Relaxed structures: Pnma SrZnO2(001) on F-43m BP(111)B

2 cells of SrZnO2(001) on 4 of BP(111)B, with [010] along [10-1]; the film is strained by −4.0% and −4.3% in the plane and +2.6% along its normal. The learned potential PET-MAD placed the film on the substrate, for up to three pairs of terminations. DFT then relaxed up to 6 Å on each side of the interface, with the rest of the substrate held and the rest of the film rigid, and the same atoms of each slab alone.

The interface (36 B, 32 O, 36 P, 16 Sr and 16 Zn atoms), relaxed in r2SCAN+rVV10:
136
Lattice="6.4021 0 0 -3.201 5.5444 0 0 0 60.48" pbc="T T F"
P 1.602 4.63 6.839
B 4.812 0.741 8.21
B 0.168 3.811 8.211
B 3.041 3.795 8.212
B 1.608 0.942 8.49
P -0.006 1.873 8.696
P 3.224 1.863 8.694
P -1.597 4.618 8.688
P 1.609 4.624 9.209
B -0.007 1.842 10.799
B 3.207 1.867 10.797
B -1.594 4.613 10.784
B 1.591 4.623 11.066
P 3.176 0.03 11.501
P -1.598 2.775 11.459
P 1.596 2.757 11.508
P -3.175 5.539 11.502
B 0 0 13.458
B 3.201 0 13.458
B -1.6 2.772 13.458
B 1.601 2.772 13.458
P 1.601 0.924 14.112
P 4.802 0.924 14.112
P 0 3.696 14.112
P 3.201 3.696 14.112
B 1.601 0.924 16.072
B 4.802 0.924 16.072
B 0 3.696 16.072
B 3.201 3.696 16.072
P 0 1.848 16.725
P 3.201 1.848 16.725
P -1.601 4.62 16.725
P 1.601 4.62 16.725
B 0 1.848 18.685
B 3.201 1.848 18.685
B -1.601 4.62 18.685
B 1.601 4.62 18.685
P 0 0 19.339
P 3.201 0 19.339
P -1.6 2.772 19.339
P 1.601 2.772 19.339
B 0 0 21.299
B 3.201 0 21.299
B -1.601 2.772 21.299
B 1.601 2.772 21.299
P 1.601 0.924 21.953
P 4.802 0.924 21.953
P 0 3.696 21.953
P 3.201 3.696 21.953
B 1.601 0.924 23.913
B 4.802 0.924 23.913
B 0 3.696 23.913
B 3.201 3.696 23.913
P 0 1.848 24.566
P 3.201 1.848 24.566
P -1.601 4.62 24.566
P 1.601 4.62 24.566
B 3.201 1.847 26.431
B -0.001 1.844 26.568
B -1.599 4.624 26.577
B 1.598 4.624 26.577
P 3.2 0.051 27.206
P 1.635 2.749 27.177
P 4.766 2.749 27.177
P 3.201 5.544 27.23
B 2.174 2.415 29.02
B 4.226 2.415 29.02
B 3.2 0.73 29.05
B -0.001 0.042 29.202
P 3.2 3.756 29.856
P 1.547 0.929 30.039
P 4.852 0.928 30.039
O 3.198 3.681 31.499
O -0.003 3.642 31.628
Zn -1.54 3.164 32.522
Zn 1.535 3.164 32.522
Sr 3.198 0.307 32.555
Sr -0.003 0.426 32.692
O 1.636 1.798 33.875
O 4.759 1.798 33.875
O -1.641 4.563 34.043
O 1.634 4.563 34.043
Sr -0.004 3.178 35.349
Zn 1.604 0.424 35.352
Zn 4.792 0.424 35.352
Sr 3.197 3.153 35.35
O 3.198 0.722 36.414
O -0.003 0.774 36.393
O -1.606 3.469 37.297
O 1.595 3.469 37.297
Sr 1.599 1.025 38.353
Sr 4.8 1.025 38.353
Zn -0.006 3.763 38.365
Zn 3.195 3.763 38.365
O 0.007 5.158 39.69
O 3.208 5.158 39.69
O 0.004 2.387 39.819
O 3.205 2.387 39.819
Zn -0.007 0.99 41.143
Zn 3.194 0.99 41.143
Sr -1.602 3.797 41.155
Sr 1.599 3.797 41.155
O 1.595 0.695 42.211
O 4.796 0.695 42.211
O 0.01 3.506 43.105
O 3.211 3.506 43.105
Sr 0.006 0.406 44.162
Sr 3.207 0.406 44.162
Zn -1.588 3.216 44.173
Zn 1.613 3.216 44.173
O 1.601 1.819 45.495
O 4.802 1.819 45.495
O -1.597 4.589 45.629
O 1.604 4.589 45.629
Zn 1.611 0.444 46.95
Zn 4.812 0.444 46.95
Sr 0.007 3.178 46.963
Sr 3.209 3.178 46.963
O 0.008 0.735 48.02
O 3.209 0.735 48.02
O -1.593 3.47 48.889
O 1.608 3.47 48.889
Zn 0.008 3.838 49.924
Zn 3.209 3.838 49.924
Sr 1.607 1.117 49.992
Sr 4.809 1.117 49.992
O 0.006 5.232 51.229
O 3.208 5.232 51.229
O 0.007 2.517 51.465
O 3.208 2.517 51.465
Sr -1.592 3.973 52.651
Sr 1.609 3.973 52.651
Zn 0.004 1.101 52.816
Zn 3.205 1.101 52.816
O 1.604 0.672 53.652
O 4.805 0.672 53.652

The strained slab of Pnma SrZnO2(001) alone (32 O, 16 Sr and 16 Zn atoms), relaxed in r2SCAN+rVV10:
64
Lattice="6.4021 0 0 -3.201 5.5444 0 0 0 35.84" pbc="T T F"
O 3.195 3.871 6.889
O -0.005 3.216 7.07
Zn -1.734 3.175 7.799
Zn 1.723 3.175 7.799
Sr 3.195 0.105 7.947
Sr -0.006 0.527 7.907
O 1.686 1.727 9.133
O 4.704 1.727 9.134
O -1.605 4.556 9.369
O 1.592 4.556 9.369
Sr -0.007 3.118 10.605
Sr 3.195 3.149 10.638
Zn 1.614 0.413 10.67
Zn 4.777 0.413 10.67
O -0.005 0.775 11.686
O 3.196 0.765 11.735
O -1.609 3.495 12.584
O 1.592 3.495 12.584
Sr 1.596 1.051 13.64
Sr 4.797 1.051 13.64
Zn -0.009 3.789 13.652
Zn 3.192 3.789 13.652
O 0.004 5.184 14.977
O 3.205 5.184 14.977
O 0.001 2.413 15.106
O 3.202 2.413 15.106
Zn -0.009 1.016 16.43
Zn 3.192 1.016 16.43
Sr -1.605 3.823 16.442
Sr 1.596 3.823 16.442
O 1.592 0.721 17.498
O 4.793 0.721 17.498
O 0.007 3.532 18.392
O 3.208 3.532 18.392
Sr 0.003 0.433 19.449
Sr 3.204 0.433 19.449
Zn -1.591 3.242 19.46
Zn 1.61 3.242 19.46
O 1.598 1.845 20.782
O 4.799 1.845 20.782
O -1.6 4.616 20.916
O 1.601 4.616 20.916
Zn 1.608 0.47 22.237
Zn 4.809 0.47 22.237
Sr 0.005 3.204 22.25
Sr 3.206 3.204 22.25
O 0.005 0.761 23.306
O 3.206 0.761 23.306
O -1.596 3.496 24.176
O 1.605 3.496 24.176
Zn 0.005 3.864 25.211
Zn 3.206 3.864 25.211
Sr 1.605 1.143 25.279
Sr 4.806 1.143 25.279
O 0.004 5.258 26.516
O 3.205 5.258 26.516
O 0.004 2.544 26.752
O 3.205 2.544 26.752
Sr -1.595 3.999 27.938
Sr 1.606 3.999 27.938
Zn 0.001 1.127 28.103
Zn 3.202 1.127 28.103
O 1.601 0.698 28.939
O 4.802 0.698 28.939

The interface (36 B, 32 O, 36 P, 16 Sr and 16 Zn atoms), relaxed in r2SCAN+rVV10:
136
Lattice="6.4021 0 0 -3.201 5.5444 0 0 0 60.48" pbc="T T F"
B 0.001 0.061 7.404
B -1.555 2.751 7.403
B 1.553 2.755 7.403
P 1.666 0.895 7.582
P 4.736 0.891 7.583
P 3.2 3.703 7.634
P -0.001 3.779 7.579
B 1.612 0.921 9.622
B 4.798 0.921 9.623
B 0.004 3.706 9.621
B 3.204 3.699 9.675
P 0.004 1.849 10.267
P 3.204 1.844 10.283
P -1.592 4.624 10.281
P 1.598 4.625 10.283
B 0 1.848 12.24
B 3.201 1.848 12.24
B -1.601 4.62 12.24
B 1.601 4.62 12.24
P 0 0 12.893
P 3.201 0 12.893
P -1.601 2.772 12.893
P 1.601 2.772 12.893
B 0 0 14.853
B 3.201 0 14.853
B -1.6 2.772 14.853
B 1.601 2.772 14.853
P 1.601 0.924 15.507
P 4.802 0.924 15.507
P 0 3.696 15.507
P 3.201 3.696 15.507
B 1.601 0.924 17.467
B 4.802 0.924 17.467
B 0 3.696 17.467
B 3.201 3.696 17.467
P 0 1.848 18.12
P 3.201 1.848 18.12
P -1.601 4.62 18.12
P 1.601 4.62 18.12
B 0 1.848 20.081
B 3.201 1.848 20.081
B -1.601 4.62 20.081
B 1.601 4.62 20.081
P 0 0 20.734
P 3.201 0 20.734
P -1.6 2.772 20.734
P 1.601 2.772 20.734
B 0 0 22.694
B 3.201 0 22.694
B -1.601 2.772 22.694
B 1.601 2.772 22.694
P 1.601 0.924 23.348
P 4.802 0.924 23.348
P 0 3.696 23.348
P 3.201 3.696 23.348
B 1.617 0.923 25.301
B 4.78 0.923 25.302
B -0.001 3.706 25.302
B 3.2 3.707 25.34
P -0.002 1.834 25.855
P 3.197 1.861 26.032
P -1.594 4.633 25.987
P 1.59 4.633 25.988
B -0.005 1.791 27.728
B -1.571 4.66 27.963
B 1.564 4.659 27.966
B 3.194 1.825 28.094
P -1.507 2.781 28.533
P 1.491 2.781 28.541
P -0.003 0.026 28.631
P -0.004 5.541 28.77
B -0.017 2.562 29.816
O 3.165 3.13 31.017
O -0.031 2.459 31.185
Sr 3.16 5.351 31.828
Zn 1.767 2.48 32.016
Zn 4.567 2.479 32.009
Sr -0.044 5.082 32.011
O 1.599 1.023 33.243
O 4.717 1.023 33.239
O -1.611 3.834 33.462
O 1.521 3.834 33.464
Sr -0.046 2.403 34.745
Sr 3.156 2.453 34.796
Zn -1.637 5.245 34.75
Zn 1.546 5.246 34.75
O 3.156 0.05 35.818
O 6.357 0.018 35.795
O 1.552 2.744 36.704
O 4.753 2.744 36.704
Sr 1.556 0.3 37.76
Sr 4.757 0.3 37.76
Zn -0.049 3.038 37.772
Zn 3.152 3.038 37.772
O -0.036 4.433 39.096
O 3.164 4.433 39.096
O -0.039 1.662 39.225
O 3.162 1.662 39.225
Zn -0.05 0.265 40.549
Zn 3.151 0.265 40.549
Sr -1.645 3.072 40.561
Sr 1.556 3.072 40.561
O -1.649 5.514 41.618
O 1.552 5.514 41.618
O -0.034 2.781 42.511
O 3.168 2.781 42.511
Zn 1.57 2.491 43.58
Zn 4.771 2.491 43.58
Sr -0.037 5.226 43.568
Sr 3.164 5.226 43.568
O 1.557 1.094 44.901
O 4.758 1.094 44.901
O -1.64 3.865 45.035
O 1.561 3.865 45.035
Sr -0.036 2.453 46.37
Sr 3.165 2.453 46.37
Zn -1.634 5.263 46.356
Zn 1.567 5.263 46.356
O 3.166 0.01 47.426
O 6.367 0.01 47.426
O 1.565 2.745 48.295
O 4.766 2.745 48.295
Zn -0.035 3.113 49.331
Zn 3.166 3.113 49.331
Sr 1.564 0.392 49.399
Sr 4.765 0.392 49.399
O -0.037 4.507 50.636
O 3.164 4.507 50.636
O -0.037 1.792 50.872
O 3.164 1.792 50.872
Sr -1.636 3.248 52.057
Sr 1.566 3.248 52.057
Zn -0.039 0.376 52.222
Zn 3.162 0.376 52.222
O -1.64 5.491 53.058
O 1.561 5.491 53.058
